Relaxed structures from a DFT study of the reaction Ru(C6H6)(chd)* → Ru(cyclo[CH2CHCHCHCHCH])(C6H6)* + H* on Ru(0001) precovered with 1.3 chd per nm²

They can include metastable forms and reference structures, such as a clean host or a free molecule. Learned potentials proposed many of the starting structures, and made any amorphous part.

A slab (C12H16Ru100), relaxed in rev-vdW-DF2 with the first 50 atoms held:
128
Lattice="13.5531 0 0 -6.7765 11.7373 0 0 0 27.5" pbc="T T F"
Ru 0 1.565 6
Ru 2.711 1.565 6
Ru 5.421 1.565 6
Ru 8.132 1.565 6
Ru 10.842 1.565 6
Ru -1.355 3.912 6
Ru 1.355 3.912 6
Ru 4.066 3.912 6
Ru 6.777 3.912 6
Ru 9.487 3.912 6
Ru -2.711 6.26 6
Ru 0 6.26 6
Ru 2.711 6.26 6
Ru 5.421 6.26 6
Ru 8.132 6.26 6
Ru -4.066 8.607 6
Ru -1.355 8.607 6
Ru 1.355 8.607 6
Ru 4.066 8.607 6
Ru 6.776 8.607 6
Ru -5.421 10.955 6
Ru -2.711 10.955 6
Ru 0 10.955 6
Ru 2.711 10.955 6
Ru 5.421 10.955 6
Ru 1.355 0.782 8.138
Ru 4.066 0.782 8.138
Ru 6.777 0.782 8.138
Ru 9.487 0.782 8.138
Ru 12.198 0.782 8.138
Ru 0 3.13 8.138
Ru 2.711 3.13 8.138
Ru 5.421 3.13 8.138
Ru 8.132 3.13 8.138
Ru 10.843 3.13 8.138
Ru -1.355 5.477 8.138
Ru 1.355 5.477 8.138
Ru 4.066 5.477 8.138
Ru 6.777 5.477 8.138
Ru 9.487 5.477 8.138
Ru -2.711 7.825 8.138
Ru 0 7.825 8.138
Ru 2.711 7.825 8.138
Ru 5.421 7.825 8.138
Ru 8.132 7.825 8.138
Ru -4.066 10.172 8.138
Ru -1.355 10.172 8.138
Ru 1.355 10.172 8.138
Ru 4.066 10.172 8.138
Ru 6.777 10.172 8.138
Ru 5.419 6.27 10.248
Ru -0.004 1.567 10.262
Ru 2.71 1.564 10.282
Ru 5.418 1.574 10.279
Ru 8.131 1.562 10.261
Ru 10.84 1.56 10.263
Ru -1.354 3.915 10.26
Ru 1.357 3.912 10.294
Ru 4.057 3.919 10.261
Ru 6.752 3.912 10.293
Ru 9.487 3.908 10.278
Ru -2.71 6.256 10.273
Ru -0.003 6.262 10.285
Ru 2.715 6.26 10.276
Ru 8.14 6.263 10.28
Ru -4.067 8.603 10.275
Ru -1.359 8.605 10.269
Ru 1.352 8.61 10.279
Ru 4.064 8.605 10.279
Ru 6.773 8.606 10.281
Ru -2.71 10.948 10.274
Ru 0.002 10.948 10.277
Ru -5.423 10.952 10.264
Ru 2.703 10.956 10.259
Ru 5.426 10.962 10.273
Ru 4.065 0.715 12.324
Ru 6.764 0.745 12.327
Ru 1.387 0.767 12.323
Ru 0.034 3.147 12.334
Ru 8.109 3.136 12.315
Ru -1.357 5.486 12.34
Ru 1.319 5.504 12.331
Ru 6.796 5.508 12.339
Ru 9.501 5.488 12.331
Ru -2.711 7.815 12.341
Ru 0 7.822 12.343
Ru 2.681 7.846 12.33
Ru 8.15 7.835 12.338
Ru 5.422 7.853 12.325
Ru 6.803 10.145 12.326
Ru -4.077 10.171 12.339
Ru -1.352 10.167 12.338
Ru 1.34 10.167 12.341
Ru 4.066 10.157 12.338
Ru 9.432 0.813 12.375
Ru 12.226 0.76 12.387
Ru 2.684 3.083 12.357
Ru 5.411 3.086 12.44
Ru 10.819 3.116 12.376
Ru 4.048 5.527 12.46
H 7.013 5.699 14.212
C 4.113 3.441 14.351
H 4.142 10.479 14.358
C 9.526 1.474 14.458
C 11.956 1.948 14.483
C 10.617 2.492 14.454
H 3.305 2.695 14.516
C 3.743 4.848 14.508
C 12.21 0.537 14.564
C 5.471 3.022 14.616
C 4.76 5.849 14.571
H 8.555 1.931 14.719
H -0.766 2.635 14.702
H 13.23 0.271 14.862
H 5.593 1.976 14.923
H 2.732 5.072 14.858
H 4.444 6.834 14.925
H 10.466 3.442 14.985
C 6.171 5.453 14.958
C 4.355 11.338 15.076
C 9.814 0.301 15.399
H 7.385 3.711 15.368
C 6.321 3.999 15.403
H 2.206 11.316 15.395
H 6.511 6.133 15.762
H 4.735 10.792 15.96
H 9.887 0.708 16.43
H 6.013 3.928 16.466
